Relaxed crystal structures

Au4Be3 (I-43d), relaxed in r2SCAN:
{"group": "I-43d", "cell": {"a": 7.33}, "sites": [["Be", "12a", 0.375, 0, 0.25], ["Au", "16c", 0.0612, 0.0612, 0.0612]]}

Au4Ge3 (I-43d), relaxed in PBEsol:
{"group": "I-43d", "cell": {"a": 7.978}, "sites": [["Ge", "12a", 0.375, 0, 0.25], ["Au", "16c", 0.0882, 0.0882, 0.0882]]}

Au4Be3 (I4/mmm), relaxed in r2SCAN:
{"group": "I4/mmm", "cell": {"a": 2.96, "c": 21.587}, "sites": [["Au", "4e", 0, 0, 0.1666], ["Au", "4e", 0, 0, 0.4345], ["Be", "2a", 0, 0, 0], ["Be", "4e", 0, 0, 0.2782]]}

Au4Ga3 (I-43d), relaxed in r2SCAN:
{"group": "I-43d", "cell": {"a": 7.933}, "sites": [["Ga", "12a", 0.375, 0, 0.25], ["Au", "16c", 0.0907, 0.0907, 0.0907]]}

Au4Ge3 (I41/amd), relaxed in r2SCAN:
{"group": "I4_1/amd", "origin": 1, "cell": {"a": 3.962, "c": 36.235}, "sites": [["Ge", "4a", 0, 0, 0], ["Ge", "8e", 0, 0, 0.2093], ["Au", "8e", 0, 0, 0.0988], ["Au", "8e", 0, 0, 0.4159]]}

Au4Be3 (I4/mmm), relaxed in r2SCAN:
{"group": "I4/mmm", "cell": {"a": 2.924, "c": 22.061}, "sites": [["Au", "4e", 0, 0, 0.3001], ["Au", "4e", 0, 0, 0.4328], ["Be", "2a", 0, 0, 0], ["Be", "4e", 0, 0, 0.1368]]}

Au4Be3 (Im-3m), relaxed in r2SCAN:
{"group": "Im-3m", "cell": {"a": 5.813}, "sites": [["Au", "8c", 0.25, 0.25, 0.25], ["Be", "6b", 0, 0.5, 0.5]]}

Au4Be3 (Im-3m), relaxed in PBEsol:
{"group": "Im-3m", "cell": {"a": 5.774}, "sites": [["Au", "8c", 0.25, 0.25, 0.25], ["Be", "6b", 0, 0.5, 0.5]]}

Au4Be3 (R-3m), relaxed in r2SCAN:
{"group": "R-3m", "cell": {"a": 4.115, "c": 19.986}, "sites": [["Au", "6c", 0, 0, 0.1228], ["Au", "6c", 0, 0, 0.3739], ["Be", "6c", 0, 0, 0.2498], ["Be", "3b", 0, 0, 0.5]]}

Au4Be3 (R3), relaxed in r2SCAN:
{"group": "R3", "cell": {"a": 6.572, "c": 8.047}, "sites": [["Au", "3a", 0, 0, 0.15], ["Au", "9b", 0.3748, 0.4375, 0.2821], ["Be", "9b", 0.2927, 0.8969, 0.0514]]}

Au4Al3 (Im-3m), relaxed in r2SCAN:
{"group": "Im-3m", "cell": {"a": 6.223}, "sites": [["Au", "8c", 0.25, 0.25, 0.25], ["Al", "6b", 0, 0.5, 0.5]]}

Au4Al3 (Im-3m), relaxed in PBEsol:
{"group": "Im-3m", "cell": {"a": 6.2}, "sites": [["Au", "8c", 0.25, 0.25, 0.25], ["Al", "6b", 0, 0.5, 0.5]]}

Au4Be3 (P4/mmm), relaxed in r2SCAN:
{"group": "P4/mmm", "cell": {"a": 5.899, "c": 2.813}, "sites": [["Au", "4k", 0.2474, 0.2474, 0.5], ["Be", "1c", 0.5, 0.5, 0], ["Be", "2f", 0, 0.5, 0]]}

Au4Al3 (R-3m), relaxed in r2SCAN:
{"group": "R-3m", "cell": {"a": 4.371, "c": 21.84}, "sites": [["Au", "6c", 0, 0, 0.1231], ["Au", "6c", 0, 0, 0.374], ["Al", "6c", 0, 0, 0.2552], ["Al", "3b", 0, 0, 0.5]]}

Au4Be3 (P4/mmm), relaxed in r2SCAN:
{"group": "P4/mmm", "cell": {"a": 2.932, "c": 21.913}, "sites": [["Au", "1a", 0, 0, 0], ["Au", "2g", 0, 0, 0.1353], ["Au", "2g", 0, 0, 0.2706], ["Au", "2g", 0, 0, 0.4035], ["Au", "1d", 0.5, 0.5, 0.5], ["Be", "2h", 0.5, 0.5, 0.0676], ["Be", "2h", 0.5, 0.5, 0.2034], ["Be", "2h", 0.5, 0.5, 0.3398]]}
